Relaxed structures: Fm-3m Li2Se(110) on Ia-3d Y3Al5O12(110)

4 cells of Li2Se(110) on 1 of Y3Al5O12(110), with [1-11] along [1-1-1]; the film is strained by +0.6% and +0.6% in the plane and −0.1% along its normal. The learned potential PET-MAD placed the film on the substrate, for up to three pairs of terminations. DFT then relaxed up to 6 Å on each side of the interface, with the rest of the substrate held and the rest of the film rigid, and the same atoms of each slab alone.

The interface (50 Al, 72 Li, 120 O, 36 Se and 30 Y atoms), relaxed in r2SCAN+rVV10:
308
Lattice="10.3752 0 0 -3.4584 9.7819 0 0 0 53.76" pbc="T T F"
O 2.892 2.296 7.178
O 6.025 1.923 7.277
Y 6.268 4.743 7.532
Al 4.393 2.214 7.944
O -0.396 4.885 7.887
Y 1.126 3.179 8.046
O 2.365 5.058 7.955
O 9.148 1.067 8.173
Al 7.525 1.707 8.266
O 2.607 8.514 8.285
Y 0.945 6.583 8.371
O 4.731 6.338 8.514
O 7.456 6.003 8.625
Al 4.174 7.964 8.58
O 7.617 3.453 8.716
O 4.798 3.785 8.706
O 0.262 8.615 9.25
O 1.243 1.221 9.26
Al -1.569 4.86 9.31
Al 3.474 4.933 9.385
Al 10.16 0.236 9.465
Al 1.756 9.605 9.504
O 5.304 8.722 9.635
O 6.725 1.007 9.727
O 4.188 1.4 9.734
O 2.338 3.563 10.072
O -0.522 6.25 10.135
O 2.372 6.262 10.241
Al 2.487 1.818 10.296
O -0.543 3.616 10.264
O -2.572 8.49 10.328
Y 6.206 6.728 10.37
Al -0.863 7.964 10.4
Y 6.189 3.144 10.531
O 4.669 4.9 10.944
O 7.504 4.935 10.972
O 9.819 0.797 11.179
O 2.14 9.021 11.194
Al 9.49 2.49 11.54
Y 0.882 4.869 11.482
Y 7.756 0.021 11.614
Al 2.604 7.348 11.589
O 2.281 1.379 12.023
O 7.802 2.295 12.011
O 4.287 7.559 11.994
O -0.493 8.421 12.113
Y -2.606 9.163 12.543
Y 4.281 0.581 12.622
O 5.27 2.787 12.591
Al 4.314 4.298 12.559
Al 7.79 5.514 12.595
O 6.797 6.979 12.621
O 0.138 3.12 12.82
O 1.591 6.662 12.82
O 2.621 3.998 12.963
O -0.892 5.784 12.963
O 6.45 0.593 13.484
O 5.654 9.189 13.484
Al 1.729 2.446 13.652
Al 6.917 2.446 13.652
Al 0 7.336 13.652
Al 5.188 7.336 13.652
O 7.383 4.298 13.819
O 4.721 5.483 13.819
O 0.837 0.893 14.34
O 0.892 8.889 14.34
O 3.321 1.771 14.483
O -1.592 8.011 14.483
Al 9.511 0.611 14.71
O 8.508 2.062 14.651
Y -0.865 4.28 14.71
Y 2.594 5.502 14.71
O 3.596 7.72 14.651
Al 2.594 9.171 14.71
O 1.263 3.517 15.172
O 0.467 6.264 15.172
O 6.025 2.625 15.34
O 6.08 7.157 15.34
Y 2.594 0 15.769
Al 4.323 2.446 15.769
Y 6.052 4.891 15.769
Al -2.594 7.336 15.769
O 3.925 4.11 16.198
O 8.18 5.672 16.198
O 9.209 0.083 16.366
O 2.895 9.699 16.366
Y 7.781 1.834 16.828
Al 0.865 3.057 16.828
Al 0.865 6.725 16.828
Y 4.323 7.948 16.828
O -0.837 3.518 16.887
O 2.567 6.264 16.887
O 4.021 1.276 17.055
O -2.292 8.506 17.055
O 1.166 1.358 17.198
O 0.563 8.424 17.198
O 7.054 3.833 17.719
O 5.05 5.949 17.719
Al 0 0 17.887
Al 5.188 0 17.887
Al -1.729 4.891 17.887
Al 3.458 4.891 17.887
O 1.867 3.833 18.055
O -0.138 5.949 18.055
O 6.354 1.358 18.576
O 5.751 8.424 18.576
O 9.209 1.276 18.719
O 2.895 8.506 18.719
Y 2.594 1.834 18.946
Al 6.052 3.057 18.946
O 4.35 3.518 18.887
O 7.754 6.264 18.887
Al 6.052 6.725 18.946
Y -0.865 7.948 18.946
O 4.021 0.083 19.408
O -2.292 9.699 19.408
O -1.263 4.11 19.576
O 2.992 5.672 19.576
Y 7.781 0 20.005
Al -0.865 2.446 20.005
Y 0.865 4.891 20.005
Al 2.594 7.336 20.005
O 0.837 2.625 20.434
O 0.892 7.157 20.434
O 6.45 3.517 20.602
O 5.654 6.264 20.602
Al 4.323 0.611 21.064
O 3.321 2.062 21.123
Y 4.323 4.28 21.064
Y 7.781 5.502 21.064
O -1.592 7.72 21.123
Al -2.594 9.171 21.064
O 8.508 1.771 21.291
O 3.596 8.011 21.291
O 6.025 0.893 21.434
O 6.08 8.889 21.434
O 2.196 4.298 21.955
O -0.467 5.483 21.955
Al 1.729 2.446 22.123
Al 6.917 2.446 22.123
Al 0 7.336 22.123
Al 5.188 7.336 22.123
O 1.263 0.593 22.291
O 0.467 9.189 22.291
O 7.824 4.005 22.823
O 4.275 5.789 22.808
O 5.326 3.147 22.91
O 6.775 6.673 22.946
Y 9.518 0.606 23.18
O 0.137 2.835 23.158
Al -0.845 4.304 23.211
Al 2.564 5.506 23.215
O 1.588 6.97 23.19
Y 2.594 9.113 23.15
O 7.387 1.344 23.598
O 4.706 8.4 23.678
O 2.612 2.257 23.791
O -0.898 7.541 23.801
Al 4.303 2.483 24.169
Y 6.014 4.912 24.197
Al -2.574 7.325 24.227
Y -0.885 9.763 24.19
O 4.731 0.809 24.51
O -3.005 8.976 24.687
O -0.535 4.871 24.873
O 2.298 4.941 24.864
Al 7.788 1.786 25.233
Y 0.955 3.057 25.339
Al 4.318 7.92 25.344
O 9.475 1.321 25.366
O 4.634 3.612 25.464
O 7.563 6.108 25.483
O 2.606 8.413 25.457
O 7.428 3.456 25.579
Y 0.927 6.699 25.606
O 4.68 6.238 25.651
Al 5.14 0.143 26.115
O 1.642 1.005 26.207
O 0.164 8.876 26.216
Al 8.601 4.689 26.257
O 6.779 0.953 26.404
Al -3.433 9.775 26.391
Al 3.475 4.877 26.457
O 5.304 8.671 26.61
O -0.466 3.625 27.04
O 2.448 3.364 27.088
O 4.51 1.389 27.292
Y 5.981 3.123 27.331
O 2.233 5.97 27.257
Y 6.272 6.575 27.344
Al 2.779 1.692 27.417
O -2.64 8.425 27.407
Al -0.909 8.394 27.564
O -0.329 6.766 27.693
O 4.756 4.837 27.832
O 7.655 4.907 27.79
Li 1.171 4.471 27.967
O 9.862 0.878 28.057
Y 7.799 0.153 28.178
Al 9.422 2.583 28.369
O 7.672 2.294 28.636
Li 1.376 6.904 28.575
Li -1.392 5.844 28.916
Li -3.138 9.314 29.235
Se 2.616 0.359 29.407
Li 3.993 5.523 29.381
Li 7.495 4.027 29.706
Se 2.745 8.59 29.932
Se -0.178 3.877 30.144
Se 6.365 6.62 30.129
Li 4.912 0.872 30.169
Li 4.638 7.763 31.378
Se 6.159 2.67 31.768
Li 1.892 0.119 31.9
Se 9.639 0.155 31.927
Li 8.996 2.618 31.924
Se 2.956 5.29 31.933
Li 7.121 0.368 31.98
Li 5.511 5.134 31.982
Li 1.822 7.588 32.024
Li 3.662 2.946 32.09
Li 0.319 5.247 32.077
Se -0.61 7.556 32.083
Li 7.334 7.594 32.122
Li 0.202 1.447 34.021
Se 2.799 1.499 33.975
Li 5.388 1.489 34.026
Li 7.149 3.897 34.033
Se 2.847 8.837 34.047
Se -0.645 3.887 34.081
Li 1.949 3.96 34.053
Li -1.472 6.342 34.093
Li 3.709 6.369 34.094
Se 6.284 6.353 34.104
Li 0.211 8.807 34.061
Li 5.43 8.825 34.104
Li 1.958 0.255 36.172
Li 7.145 0.255 36.172
Se 9.739 0.255 36.172
Li 3.687 2.7 36.172
Se 6.281 2.7 36.172
Li 8.875 2.7 36.172
Li 0.229 5.146 36.172
Se 2.822 5.146 36.172
Li 5.416 5.146 36.172
Se -0.636 7.591 36.172
Li 1.958 7.591 36.172
Li 7.145 7.591 36.172
Li 0.229 1.478 38.274
Se 2.822 1.478 38.274
Li 5.416 1.478 38.274
Se -0.636 3.923 38.274
Li 1.958 3.923 38.274
Li 7.145 3.923 38.274
Li -1.501 6.369 38.274
Li 3.687 6.369 38.274
Se 6.281 6.369 38.274
Li 0.229 8.814 38.274
Se 2.822 8.814 38.274
Li 5.416 8.814 38.274
Li 1.958 0.255 40.377
Li 7.145 0.255 40.377
Se 9.739 0.255 40.377
Li 3.687 2.7 40.377
Se 6.281 2.7 40.377
Li 8.875 2.7 40.377
Li 0.229 5.146 40.377
Se 2.822 5.146 40.377
Li 5.416 5.146 40.377
Se -0.636 7.591 40.377
Li 1.958 7.591 40.377
Li 7.145 7.591 40.377
Li 0.233 1.481 42.465
Se 2.822 1.477 42.45
Li 5.413 1.474 42.465
Se -0.637 3.922 42.45
Li 1.954 3.92 42.465
Li 7.15 3.926 42.465
Li -1.504 6.365 42.465
Li 3.692 6.372 42.465
Se 6.28 6.368 42.45
Li 0.233 8.817 42.465
Se 2.822 8.813 42.45
Li 5.413 8.811 42.465
Li 7.132 0.238 44.558
Li 1.966 0.267 44.556
Se 9.739 0.253 44.597
Li 3.673 2.683 44.558
Se 6.28 2.698 44.597
Li 8.883 2.712 44.556
Li 0.215 5.128 44.558
Se 2.822 5.144 44.597
Li 5.425 5.157 44.556
Se -0.637 7.589 44.597
Li 1.966 7.603 44.556
Li 7.132 7.574 44.558
Li 5.313 1.335 46.521
Li 0.322 1.612 46.527
Li 1.854 3.78 46.521
Li 7.239 4.057 46.527
Li -1.604 6.226 46.521
Li 3.781 6.503 46.527
Li 5.313 8.671 46.521
Li 0.322 8.948 46.527
Se 2.82 1.474 46.631
Se -0.638 3.92 46.631
Se 6.279 6.365 46.631
Se 2.82 8.811 46.631

The strained slab of Fm-3m Li2Se(110) alone (72 Li and 36 Se atoms), relaxed in r2SCAN+rVV10:
108
Lattice="10.3752 0 0 -3.4584 9.7819 0 0 0 30.24" pbc="T T F"
Se 2.823 1.479 6.764
Se -0.636 3.925 6.764
Se 6.281 6.371 6.764
Se 2.823 8.816 6.763
Li 5.316 1.341 6.873
Li 0.323 1.616 6.868
Li 1.857 3.786 6.879
Li 7.242 4.062 6.872
Li -1.6 6.232 6.877
Li 3.781 6.506 6.867
Li 5.316 8.677 6.881
Li 0.324 8.952 6.872
Li 7.136 0.247 8.835
Li 1.969 0.273 8.838
Se 9.741 0.259 8.798
Li 3.681 2.69 8.835
Se 6.282 2.704 8.797
Li 8.886 2.716 8.837
Li 0.221 5.137 8.835
Se 2.824 5.149 8.798
Li 5.426 5.161 8.836
Se -0.634 7.595 8.799
Li 1.969 7.608 8.837
Li 7.138 7.583 8.836
Li 0.234 1.487 10.93
Se 2.824 1.482 10.944
Li 5.415 1.478 10.933
Se -0.634 3.928 10.944
Li 1.957 3.924 10.929
Li 7.15 3.935 10.93
Li -1.501 6.368 10.932
Li 3.692 6.378 10.93
Se 6.283 6.372 10.944
Li 0.235 8.823 10.929
Se 2.824 8.818 10.944
Li 5.415 8.814 10.93
Li 1.96 0.26 13.017
Li 7.147 0.26 13.017
Se 9.741 0.26 13.017
Li 3.689 2.705 13.017
Se 6.283 2.705 13.017
Li 8.876 2.705 13.017
Li 0.23 5.151 13.017
Se 2.824 5.151 13.017
Li 5.418 5.151 13.017
Se -0.634 7.596 13.017
Li 1.96 7.596 13.017
Li 7.147 7.596 13.017
Li 0.23 1.482 15.119
Se 2.824 1.482 15.119
Li 5.418 1.482 15.119
Se -0.634 3.928 15.119
Li 1.96 3.928 15.119
Li 7.147 3.928 15.119
Li -1.499 6.373 15.119
Li 3.689 6.373 15.119
Se 6.283 6.373 15.119
Li 0.231 8.819 15.119
Se 2.824 8.819 15.119
Li 5.418 8.819 15.119
Li 1.96 0.26 17.222
Li 7.147 0.26 17.222
Se 9.741 0.26 17.222
Li 3.689 2.705 17.222
Se 6.283 2.705 17.222
Li 8.876 2.705 17.222
Li 0.23 5.151 17.222
Se 2.824 5.151 17.222
Li 5.418 5.151 17.222
Se -0.634 7.596 17.222
Li 1.96 7.596 17.222
Li 7.147 7.596 17.222
Li 0.235 1.486 19.31
Se 2.824 1.482 19.296
Li 5.415 1.479 19.31
Se -0.635 3.927 19.296
Li 1.956 3.925 19.31
Li 7.152 3.931 19.31
Li -1.502 6.37 19.31
Li 3.694 6.377 19.31
Se 6.282 6.372 19.296
Li 0.235 8.822 19.31
Se 2.824 8.818 19.296
Li 5.415 8.816 19.31
Li 7.134 0.242 21.403
Li 1.968 0.271 21.401
Se 9.741 0.258 21.442
Li 3.675 2.688 21.403
Se 6.282 2.703 21.442
Li 8.885 2.717 21.401
Li 0.217 5.133 21.403
Se 2.824 5.149 21.442
Li 5.426 5.162 21.401
Se -0.635 7.594 21.442
Li 1.968 7.608 21.401
Li 7.134 7.579 21.403
Li 5.315 1.34 23.366
Li 0.324 1.617 23.372
Li 1.856 3.785 23.366
Li 7.241 4.062 23.372
Li -1.602 6.231 23.366
Li 3.783 6.507 23.372
Li 5.315 8.676 23.366
Li 0.324 8.953 23.372
Se 2.822 1.479 23.477
Se -0.636 3.925 23.477
Se 6.281 6.37 23.477
Se 2.822 8.816 23.477
